Relaxed crystal structures

Na3GdCl6 (P21/c), relaxed in PBE:
{"group": "P2_1/n", "cell": {"a": 6.996, "b": 7.343, "c": 10.401, "beta": 91.11}, "sites": [["Gd", "2a", 0, 0, 0], ["Na", "2d", 0, 0, 0.5], ["Na", "4e", 0.5182, 0.9323, 0.2287], ["Cl", "4e", 0.1385, 0.0767, 0.2374], ["Cl", "4e", 0.6815, 0.1796, 0.0566], ["Cl", "4e", 0.1719, 0.3022, 0.9119]]}

Cs2NaGdCl6 (Fm-3m), relaxed in PBE:
{"group": "Fm-3m", "cell": {"a": 10.962}, "sites": [["Gd", "4a", 0, 0, 0], ["Na", "4b", 0.5, 0.5, 0.5], ["Cs", "8c", 0.25, 0.25, 0.25], ["Cl", "24e", 0.2438, 0, 0]]}

Cs2KGdCl6 (P21/c), relaxed in PBE:
{"group": "P2_1/n", "cell": {"a": 7.944, "b": 8.147, "c": 11.34, "beta": 89.92}, "sites": [["Gd", "2a", 0, 0, 0], ["K", "2d", 0, 0, 0.5], ["Cs", "4e", 0.5124, 0.9513, 0.2498], ["Cl", "4e", 0.0722, 0.0198, 0.2308], ["Cl", "4e", 0.7287, 0.1908, 0.0358], ["Cl", "4e", 0.188, 0.2693, 0.9599]]}

Cs3GdCl6 (P21/c), relaxed in PBE:
{"group": "P2_1/n", "cell": {"a": 8.143, "b": 8.534, "c": 11.623, "beta": 89.96}, "sites": [["Gd", "2a", 0, 0, 0], ["Cs", "2d", 0, 0, 0.5], ["Cs", "4e", 0.5221, 0.9374, 0.2483], ["Cl", "4e", 0.1094, 0.0452, 0.2159], ["Cl", "4e", 0.7353, 0.1756, 0.0501], ["Cl", "4e", 0.1655, 0.2594, 0.9336]]}

Ag3GdCl6 (R-3), relaxed in PBE:
{"group": "R-3", "cell": {"a": 10.343, "c": 14.692}, "sites": [["Gd", "3a", 0, 0, 0], ["Ag", "9d", "1/3", "1/6", "1/6"], ["Cl", "18f", 0.1694, 0.2438, 0.1031]]}

Cs3GdCl6 (P-31c), relaxed in PBE:
{"group": "P-31c", "cell": {"a": 8.451, "c": 14.628}, "sites": [["Gd", "2c", "1/3", "2/3", 0.25], ["Cs", "2a", 0, 0, 0.25], ["Cs", "4f", "1/3", "2/3", 0.5539], ["Cl", "12i", 0.5952, 0.6758, 0.3589]]}

Cs3GdBr2Cl4 (C2/c), relaxed in PBE:
{"group": "C2/c", "cell": {"a": 8.622, "b": 14.793, "c": 14.814, "beta": 86.79}, "sites": [["Gd", "4e", 0, 0.3263, 0.25], ["Cs", "4e", 0, -0.0023, 0.25], ["Cs", "8f", -0.0002, 0.3244, 0.5538], ["Cl", "8f", 0.2513, 0.3306, 0.3503], ["Cl", "8f", 0.8816, 0.1981, 0.3617], ["Br", "8f", 0.8551, 0.4605, 0.3669]]}

Cs3GdI2Cl4 (C2/c), relaxed in PBE:
{"group": "C2/c", "cell": {"a": 8.861, "b": 14.984, "c": 15.008, "beta": 82.62}, "sites": [["Gd", "4e", 0, 0.3196, 0.25], ["Cs", "4e", 0, -0.0038, 0.25], ["Cs", "8f", -0.002, 0.3075, 0.555], ["Cl", "8f", 0.2441, 0.3237, 0.3401], ["Cl", "8f", 0.8838, 0.1941, 0.3643], ["I", "8f", 0.8402, 0.4637, 0.3805]]}

Na3GdCl6 (R-3), relaxed in PBE:
{"group": "R-3", "cell": {"a": 7.127, "c": 19.111}, "sites": [["Gd", "3a", 0, 0, 0], ["Na", "3b", 0, 0, 0.5], ["Na", "6c", 0, 0, 0.1969], ["Cl", "18f", 0.2874, 0.9803, 0.0865]]}

Cs6Gd2I5Cl7 (P1), relaxed in PBE:
{"group": "P1", "cell": {"a": 8.921, "b": 8.733, "c": 15.38, "alpha": 89.28, "beta": 88.52, "gamma": 119.43}, "sites": [["Gd", "1a", 0.333, 0.667, 0.25], ["Gd", "1a", 0.6147, 0.3196, 0.7625], ["Cs", "1a", -0.0087, 0.0399, 0.2352], ["Cs", "1a", 0.9377, 0.003, 0.7574], ["Cs", "1a", 0.3432, 0.6664, 0.5625], ["Cs", "1a", 0.705, 0.3185, 0.4526], ["Cs", "1a", 0.2705, 0.5854, 0.939], ["Cs", "1a", 0.6204, 0.3071, 0.0608], ["I", "1a", 0.6176, 0.6781, 0.3666], ["I", "1a", 0.3014, 0.9384, 0.3675], ["I", "1a", 0.0493, 0.6684, 0.1379], ["I", "1a", 0.9091, 0.6077, 0.6438], ["I", "1a", 0.3184, 0.0393, 0.8835], ["Cl", "1a", 0.1032, 0.414, 0.3597], ["Cl", "1a", 0.5812, 0.9203, 0.1504], ["Cl", "1a", 0.3266, 0.4254, 0.1427], ["Cl", "1a", 0.3719, 0.3296, 0.6693], ["Cl", "1a", 0.6241, 0.0781, 0.6576], ["Cl", "1a", 0.8444, 0.2959, 0.8658], ["Cl", "1a", 0.6354, 0.5758, 0.8641]]}
